Relaxed surfaces of TaCu3S2Se2 (Pmn21)

Miller indices refer to the conventional cell with roughly a = 7.7 Å, b = 6.7 Å, c = 6.3 Å. A slab's termination, or an adsorbate's site, needn't be the most stable one. Unless it was free, the lattice is the bulk crystal's, which may come from another functional.

A (010) slab (12 Cu, 8 S, 8 Se and 4 Ta atoms), relaxed in r2SCAN:
32
Lattice="6.3846 0 0 0 7.6596 0 0 0 26.02" pbc="T T F"
Se 0.862 1.858 7.385
Se 0.862 5.801 7.385
Cu 2.964 1.987 8.426
Cu 2.964 5.673 8.426
S 4.258 3.83 8.49
S 4.053 0 8.631
Ta 0.19 3.83 8.6
Cu 6.345 0 8.704
Cu 3.06 3.83 10.467
S 0.867 0 10.833
Ta 3.17 0 10.772
S 0.831 3.83 10.837
Cu 0.048 1.91 11.792
Cu 0.048 5.75 11.792
Se 4.006 1.983 11.9
Se 4.006 5.677 11.9
Se 0.814 1.847 14.12
Se 0.814 5.813 14.12
Cu 3.24 1.92 14.228
Cu 3.24 5.739 14.228
S 4.023 0 15.183
S 4.059 3.83 15.187
Ta 6.362 3.83 15.248
Cu 6.252 0 15.553
Cu 3.152 3.83 17.316
Ta 3.382 0 17.42
S 0.86 3.83 17.389
S 1.065 0 17.53
Cu 6.156 1.843 17.594
Cu 6.156 5.817 17.594
Se 4.054 1.971 18.635
Se 4.054 5.688 18.635

A (120) slab (24 Cu, 16 S, 16 Se and 8 Ta atoms), relaxed in r2SCAN:
64
Lattice="6.3846 0 0 0 16.6914 0 0 0 28.1741" pbc="T T F"
Se 0.848 4.423 7.419
S 4.043 6.483 7.779
Cu 2.96 4.605 8.446
Cu 6.069 6.16 8.618
Se 0.872 0.744 8.939
S 4.281 2.962 9.232
Ta 0.212 3.04 9.298
S 1.126 7.469 9.754
Ta 3.454 7.456 9.756
Cu 2.961 1.259 9.872
Se 4.027 9.81 9.911
Se 0.816 14.016 10.391
Cu 6.091 8.978 10.528
S 4.042 16.207 10.854
Cu 6.338 16.251 10.889
Cu 3.062 3.77 11.024
S 0.837 3.976 11.332
Cu 6.381 6.168 11.285
Cu 2.909 14.316 11.433
Se 4.026 6.013 11.649
Se 0.847 10.457 12.092
Cu 3.275 10.499 12.114
S 4.16 12.643 12.276
Ta 0.075 12.756 12.309
Ta 3.164 0.394 12.807
S 0.861 0.451 12.824
Cu 0.048 2.59 12.959
Se 4.005 2.659 13.063
Se 0.836 7.032 13.49
Cu 3.254 7.079 13.71
S 4.034 9.219 13.857
Cu 6.3 9.236 14.087
Cu 3.108 13.602 14.087
S 0.841 13.619 14.317
Cu 0.062 15.759 14.464
Se 4.028 15.806 14.684
Se 0.812 3.488 15.111
Cu 3.24 3.556 15.215
S 4.053 5.696 15.35
Ta 6.356 5.752 15.368
Ta 3.267 10.082 15.865
S 0.968 10.195 15.898
Cu 0.083 12.339 16.06
Se 4.04 12.381 16.082
Se 0.834 0.133 16.525
Cu 6.101 8.522 16.741
S 4.03 2.17 16.842
Cu 3.189 16.67 16.889
Cu 6.254 2.377 17.15
S 0.85 6.631 17.32
Cu 3.145 6.587 17.285
Cu 2.899 13.86 17.646
Se 4.009 8.822 17.783
Cu 6.153 4.887 18.302
Se 0.835 13.028 18.264
Ta 0.261 15.382 18.418
S 4.318 15.369 18.42
Ta 3.405 3.107 18.877
S 1.089 3.185 18.943
Se 4.065 5.402 19.235
Cu 2.876 16.678 19.556
Cu 6.152 1.541 19.728
S 0.851 16.355 20.395
Se 4.04 1.723 20.755

A (110) slab (18 Cu, 12 S, 12 Se and 6 Ta atoms), relaxed in r2SCAN:
48
Lattice="6.3846 0 0 0 10.1289 0 0 0 29.0629" pbc="T T F"
S 3.988 9.32 7.51
Se 0.776 7.287 7.748
Cu 6.01 9.297 8.414
Se 4.01 3.008 8.45
Cu 2.886 7.739 8.709
S 1.091 0.736 9.104
Ta 3.415 0.737 9.082
Cu 6.068 2.425 9.311
Ta 0.079 6.556 9.943
S 4.166 6.395 9.98
Se 0.886 4.286 10.298
Cu 3.314 4.272 10.39
Cu 0.032 10.051 10.987
Se 4.048 10.125 11.327
Cu 3.103 7.852 11.416
S 0.848 7.967 11.612
S 4.054 3.632 12.455
Cu 6.334 3.706 12.489
Se 0.844 1.44 12.807
Cu 3.257 1.575 13.034
Cu 0.055 7.157 13.592
Se 4.012 7.271 13.665
Ta 3.2 5.024 14.079
S 0.898 5.072 14.078
S 4.09 0.706 14.985
Ta 0.007 0.754 14.984
Se 0.82 8.635 15.398
Cu 3.247 8.749 15.471
Cu 0.065 4.202 16.029
Se 4.037 4.337 16.256
S 0.861 2.145 16.607
Cu 3.142 2.071 16.573
S 4.04 7.94 17.451
Cu 6.295 8.054 17.647
Se 0.856 5.782 17.736
Cu 3.224 5.856 18.076
Cu 0.122 1.505 18.673
Se 4.078 1.491 18.765
Ta 3.271 9.35 19.12
S 0.974 9.511 19.082
Cu 2.875 3.353 19.752
Ta 0.222 5.04 19.981
S 4.283 5.042 19.959
Cu 6.078 8.168 20.354
Se 0.817 2.769 20.613
Cu 2.818 6.609 20.649
Se 3.969 8.619 21.315
S 0.795 6.586 21.553

A (230) slab (36 Cu, 24 S, 24 Se and 12 Ta atoms), relaxed in r2SCAN with the first 58 atoms held:
96
Lattice="6.3846 0 0 0 26.5278 0 0 0 28.3934" pbc="T T F"
S 0.826 3.857 11.305
Se 0.816 10.454 11.311
S 4.066 12.711 11.325
S 0.874 17.134 11.327
Ta 3.176 17.112 11.29
Se 4.009 19.392 11.341
Se 0.816 23.776 11.277
S 4.018 25.988 11.348
Se 4.009 6.069 11.375
Ta 6.368 12.733 11.363
Cu 6.29 26.042 11.441
Cu 3.235 10.578 11.464
Cu 3.235 23.846 11.462
Cu 0.043 2.686 13.102
Cu 3.097 13.75 13.126
Cu 0.043 15.945 13.104
Ta 3.176 0.531 13.203
S 0.874 0.553 13.241
Se 0.816 7.195 13.191
S 0.826 13.803 13.218
Se 0.816 20.4 13.225
S 4.066 22.658 13.239
Se 4.009 2.81 13.255
S 4.018 9.407 13.261
Se 4.009 16.016 13.289
Ta 6.368 22.68 13.276
Cu 3.235 7.265 13.376
Cu 6.29 9.461 13.354
Cu 3.235 20.525 13.378
Cu 0.043 12.632 15.015
Cu 3.097 23.696 15.039
Cu 0.043 25.892 15.018
Se 0.816 3.819 15.138
Ta 3.176 10.477 15.117
Se 0.816 17.141 15.105
S 0.826 23.75 15.132
S 4.066 6.077 15.152
Ta 6.368 6.098 15.19
S 0.874 10.499 15.155
Se 4.009 12.757 15.169
S 4.018 19.353 15.175
Se 4.009 25.962 15.202
Cu 3.235 3.944 15.292
Cu 3.235 17.211 15.289
Cu 6.29 19.407 15.268
Cu 0.043 9.311 16.931
Cu 0.043 22.579 16.929
Se 0.816 0.56 17.018
Cu 3.097 7.115 16.953
S 0.826 7.169 17.046
Ta 3.176 20.424 17.031
S 4.018 2.772 17.089
Se 4.009 9.381 17.116
Se 0.816 13.765 17.052
S 4.066 16.023 17.066
Ta 6.368 16.045 17.104
S 0.874 20.446 17.068
Se 4.009 22.703 17.082
Se 0.795 3.948 7.393
S 3.98 6.063 7.502
Cu 2.913 4.267 8.384
Cu 5.992 5.795 8.396
Se 0.824 0.431 9.328
Ta 3.357 7.257 9.346
Se 3.938 9.61 9.295
Se 0.646 13.84 9.321
Ta 0.144 2.748 9.388
S 4.214 2.713 9.364
S 1.035 7.215 9.407
S 3.852 15.987 9.424
Cu 6.009 8.827 9.945
Cu 2.918 1.071 10.177
Cu 2.76 14.203 10.279
Cu 5.858 15.679 10.327
Cu 3.081 3.735 11.111
Cu 0.013 6.026 11.115
Cu 6.061 18.765 12.043
Cu 2.869 14.392 16.35
Cu 3.206 0.603 17.279
Cu 6.274 2.894 17.282
Cu 2.666 17.478 18.067
Cu 5.953 18.954 18.115
Cu 6.111 5.559 18.216
Cu 2.817 24.33 18.448
S 1.022 3.916 19.03
Ta 3.336 3.881 19.005
S 0.66 17.17 18.969
Ta 0.165 25.9 19.047
S 4.228 25.942 18.986
Se 4.016 6.198 19.065
Se 3.838 19.317 19.073
Se 0.746 23.547 19.099
Cu 2.799 0.834 19.997
Cu 6.105 2.362 20.009
S 0.787 0.566 20.891
Se 3.987 2.682 21.001
